Relaxed structures from a DFT study of these cases:
- the reaction O-H* + MoF6 → O-MoF5* + HF at a full inhibitor layer of bis(dimethylamino)dimethylsilane (bound by SiMe2(NMe2)2 + H* → SiC4H12N* + C2H7N; 2.1 per nm²), less one molecule per cell, on amorphous SiO2 with 4.1 OH per nm²
- the reaction MoF6 → MoF5* + F* at a full inhibitor layer of bis(dimethylamino)dimethylsilane (bound by SiMe2(NMe2)2 + H* → SiC4H12N* + C2H7N; 2.1 per nm²), less one molecule per cell, on amorphous SiO2 with 4.1 OH per nm²
- MoF6 adsorbed on a full inhibitor layer of bis(dimethylamino)dimethylsilane (bound by SiMe2(NMe2)2 + H* → SiC4H12N* + C2H7N; 2.1 per nm²), less one molecule per cell, on amorphous SiO2 with 4.1 OH per nm²
- the reaction O-[C4H12NSi]* + MoF6 → O-MoF5* + [C4H12NSi]F at a full inhibitor layer of bis(dimethylamino)dimethylsilane (bound by SiMe2(NMe2)2 + H* → SiC4H12N* + C2H7N; 2.1 per nm²), less one molecule per cell, on amorphous SiO2 with 4.1 OH per nm²
- the reaction O-H* + MoF6 → O-MoF5* + HF at a full inhibitor layer of bis(dimethylamino)dimethylsilane (bound by SiMe2(NMe2)2 + H* → SiC4H12N* + C2H7N; 2.1 per nm²) on amorphous SiO2 with 4.1 OH per nm²
- the reaction MoF6 → MoF5* + F* at a full inhibitor layer of bis(dimethylamino)dimethylsilane (bound by SiMe2(NMe2)2 + H* → SiC4H12N* + C2H7N; 2.1 per nm²) on amorphous SiO2 with 4.1 OH per nm²
- MoF6 adsorbed on a full inhibitor layer of bis(dimethylamino)dimethylsilane (bound by SiMe2(NMe2)2 + H* → SiC4H12N* + C2H7N; 2.1 per nm²) on amorphous SiO2 with 4.1 OH per nm²
- the reaction O-[C4H12NSi]* + MoF6 → O-MoF5* + [C4H12NSi]F at a full inhibitor layer of bis(dimethylamino)dimethylsilane (bound by SiMe2(NMe2)2 + H* → SiC4H12N* + C2H7N; 2.1 per nm²) on amorphous SiO2 with 4.1 OH per nm²

They can include metastable forms and reference structures, such as a clean host or a free molecule. Learned potentials proposed many of the starting structures, and made any amorphous part.

A slab (C8F6H34MoN2O60Si31), relaxed in r2SCAN+rVV10 with the first 34 atoms held:
142
Lattice="12.0481 0 0 -0.1842 12.0409 0 0 0 27.5" pbc="T T F"
H 6.495 8.504 6
H 1.397 2.37 6.221
H 5.891 4.253 6.189
H 11.44 11.547 6.235
O 0.269 11.591 6.618
O 0.771 2.226 6.933
O 8.161 3.645 7.092
H 10.633 4.226 7.212
Si 6.606 3.958 7.436
Si 6.571 8.685 7.449
Si 0.771 0.764 7.654
O 7.192 10.182 7.743
H 2.94 4.14 7.884
Si 9.444 3.98 8.027
O 5.941 2.668 8.148
O 7.549 7.546 8.092
O 5.076 8.57 8.086
O 2.237 0.405 8.21
O 6.488 5.182 8.481
O 9.145 0.083 8.704
O 11.695 0.874 8.784
O 9.067 5.368 8.81
O 3.884 10.753 8.875
O 9.703 2.679 8.951
Si 7.654 6.183 8.968
Si 7.948 10.878 9
Si 3.326 0.06 9.347
Si 10.2 1.178 9.301
Si 4.285 9.267 9.312
O 8.806 9.659 9.647
O 2.968 8.441 9.835
O 6.863 11.426 10.101
O 5.329 9.28 10.562
O 2.308 11.819 10.685
Si 3.012 4.3 9.338
O 2.987 5.893 9.507
O 4.475 1.165 9.664
Si 5.371 2.515 9.67
O 4.387 3.748 9.99
O 1.801 3.595 10.157
O 7.317 6.463 10.521
Si 2.832 7.037 10.608
O 6.562 2.63 10.791
O 10.359 1.079 10.899
Si 9.207 9.476 11.208
O 1.397 6.814 11.349
O 10.701 10.008 11.418
O 11.76 3.251 11.608
O 4.119 7.054 11.61
Si 1.331 3.325 11.687
O 9.021 7.968 11.738
Si 7.11 11.49 11.705
O 9.094 3.155 11.85
Si 4.97 8.417 11.928
O 7.986 0.857 12.029
Si 10.505 2.298 11.952
Si 7.625 2.424 12.005
Si 7.668 7.094 11.961
Si 2.023 0.308 12.135
O 8.172 10.348 12.095
O 2.013 1.941 12.216
O 0.323 11.862 12.337
O 6.414 7.981 12.512
O 1.742 4.596 12.643
Si 11.438 10.613 12.724
O 5.874 11.354 12.733
Si 1.205 6.129 12.822
O 3.999 9.295 12.869
O 7.966 5.962 13.054
O 0.342 9.389 13.197
O 2.773 11.659 13.263
O 10.758 1.754 13.434
O 7.123 2.78 13.5
O 11.775 6.057 13.525
H 9.415 3.915 13.621
O 1.953 7.224 13.776
O 10.306 11.177 13.75
Si 3.398 10.331 13.964
Si 1.179 8.568 14.312
H 7.972 10.29 14.349
Si 5.983 11.327 14.392
Si 10.306 0.6 14.496
O 9.416 4.315 14.501
Si 8.586 5.713 14.53
O 8.778 1.017 14.844
Si 7.409 1.906 14.878
H 1.287 2.094 14.872
O 9.677 6.88 14.889
O 2.291 9.574 14.883
O 7.165 10.339 14.873
O 6.247 0.786 14.954
H 0.194 3.468 15.05
Si 11.265 6.646 14.97
O 4.587 10.752 14.95
H 4.614 6.488 15.057
H 5.529 8.002 15.067
H 1.941 3.706 15.191
O 0.02 8.033 15.323
C 1.118 3.023 15.419
O 7.458 5.634 15.659
C 5.099 7.224 15.703
O 11.25 0.458 15.765
H 7.333 3.808 16.067
O 7.285 2.844 16.17
O 11.676 5.762 16.298
H 4.33 7.689 16.323
H 11.35 1.097 16.538
H 10.472 3.475 16.591
F 1.939 6.523 16.682
Si 6.469 6.505 16.719
H 7.913 8.487 16.726
H 3.971 5.188 17.016
H 3.346 1.726 17.224
Si 1.107 2.7 17.236
H 2.131 0.481 17.495
H 9.524 2.296 17.501
C 10.4 2.949 17.543
C 7.544 7.799 17.49
H 4.712 3.666 17.556
Mo 0.419 6.726 17.739
C 2.417 1.504 17.753
N 11.604 2.141 17.779
C 4.591 4.734 17.786
F 10.905 7.724 17.769
F 1.436 4.126 17.934
N 5.877 5.395 17.875
F 1.06 8.442 17.936
H 8.414 7.384 18.001
H 6.971 8.385 18.213
H 10.248 3.686 18.336
H 6.918 3.772 18.736
H 4.045 4.813 18.734
H 2.626 1.544 18.823
F 11.448 5.644 18.836
C 6.727 4.839 18.91
H 7.689 5.354 18.942
H 10.605 0.747 18.988
C 11.494 1.383 19.027
F 1.589 6.397 19.123
H 0.314 0.742 19.165
H 11.401 2.046 19.894
H 6.258 4.941 19.896

A slab (C4F5H22MoNO60Si30), relaxed in r2SCAN+rVV10 with the first 34 atoms held:
123
Lattice="12.0481 0 0 -0.1842 12.0409 0 0 0 27.5" pbc="T T F"
H 6.495 8.504 6
H 1.397 2.37 6.221
H 5.891 4.253 6.189
H 11.44 11.547 6.235
O 0.269 11.591 6.618
O 0.771 2.226 6.933
O 8.161 3.645 7.092
H 10.633 4.226 7.212
Si 6.606 3.958 7.436
Si 6.571 8.685 7.449
Si 0.771 0.764 7.654
O 7.192 10.182 7.743
H 2.94 4.14 7.884
Si 9.444 3.98 8.027
O 5.941 2.668 8.148
O 7.549 7.546 8.092
O 5.076 8.57 8.086
O 2.237 0.405 8.21
O 6.488 5.182 8.481
O 9.145 0.083 8.704
O 11.695 0.874 8.784
O 9.067 5.368 8.81
O 3.884 10.753 8.875
O 9.703 2.679 8.951
Si 7.654 6.183 8.968
Si 7.948 10.878 9
Si 3.326 0.06 9.347
Si 10.2 1.178 9.301
Si 4.285 9.267 9.312
O 8.806 9.659 9.647
O 2.968 8.441 9.835
O 6.863 11.426 10.101
O 5.329 9.28 10.562
O 2.308 11.819 10.685
Si 3.014 4.293 9.335
O 3.013 5.889 9.474
O 4.477 1.161 9.661
Si 5.368 2.513 9.667
O 4.386 3.742 9.992
O 1.804 3.591 10.157
O 7.318 6.459 10.523
Si 2.849 7.025 10.579
O 6.557 2.627 10.784
O 10.345 1.077 10.898
Si 9.196 9.482 11.216
O 1.404 6.801 11.287
O 10.677 10.023 11.481
O 11.749 3.249 11.582
O 4.13 7.038 11.589
Si 1.321 3.313 11.685
O 9.013 7.971 11.74
Si 7.095 11.49 11.707
O 9.073 3.16 11.843
Si 10.489 2.31 11.935
Si 4.967 8.406 11.922
O 7.969 0.856 12.037
Si 7.608 2.422 12.004
Si 7.665 7.094 11.961
Si 2.013 0.293 12.141
O 8.158 10.35 12.104
O 1.992 1.925 12.217
O 0.32 11.831 12.356
O 6.408 7.973 12.515
O 1.726 4.593 12.628
O 5.855 11.347 12.73
Si 1.196 6.13 12.756
Si 11.418 10.614 12.792
O 3.99 9.267 12.869
O 7.97 5.968 13.061
O 0.259 9.366 13.309
O 2.758 11.619 13.26
O 10.729 1.769 13.416
O 11.729 6.113 13.376
O 7.091 2.782 13.493
H 9.357 3.871 13.623
O 1.943 7.212 13.722
O 10.331 11.211 13.854
Si 3.379 10.295 13.968
Si 1.158 8.508 14.347
H 7.965 10.325 14.368
Si 5.956 11.319 14.39
Si 10.28 0.663 14.511
O 9.364 4.271 14.503
Si 8.58 5.691 14.531
O 8.738 1.03 14.831
O 6.21 0.78 14.946
Si 7.364 1.906 14.873
F 0.629 3.143 14.933
Si 11.281 6.563 14.887
O 9.697 6.825 14.926
O 2.282 9.521 14.89
O 7.147 10.34 14.876
O 4.571 10.721 14.95
H 4.563 6.386 15.101
H 5.402 7.944 15.092
O 0.076 7.863 15.381
F 2.191 5.113 15.717
O 7.447 5.644 15.66
C 5.028 7.143 15.735
O 11.192 0.655 15.83
O 11.684 5.363 15.944
H 7.349 3.796 16.063
O 7.234 2.84 16.168
H 11.183 1.414 16.423
H 4.254 7.573 16.376
Mo 0.843 4.098 16.505
Si 6.456 6.494 16.711
H 7.74 8.571 16.718
F 2.159 2.883 16.958
H 4.044 5.046 17.044
F 11.58 3.018 17.288
H 4.884 3.561 17.519
C 7.486 7.827 17.476
C 4.694 4.607 17.795
N 5.929 5.355 17.901
H 8.419 7.45 17.899
F 1.126 4.908 18.139
H 6.935 8.34 18.267
H 7.087 3.812 18.743
H 4.163 4.605 18.755
C 6.816 4.858 18.932
H 7.73 5.449 18.978
H 6.328 4.905 19.912
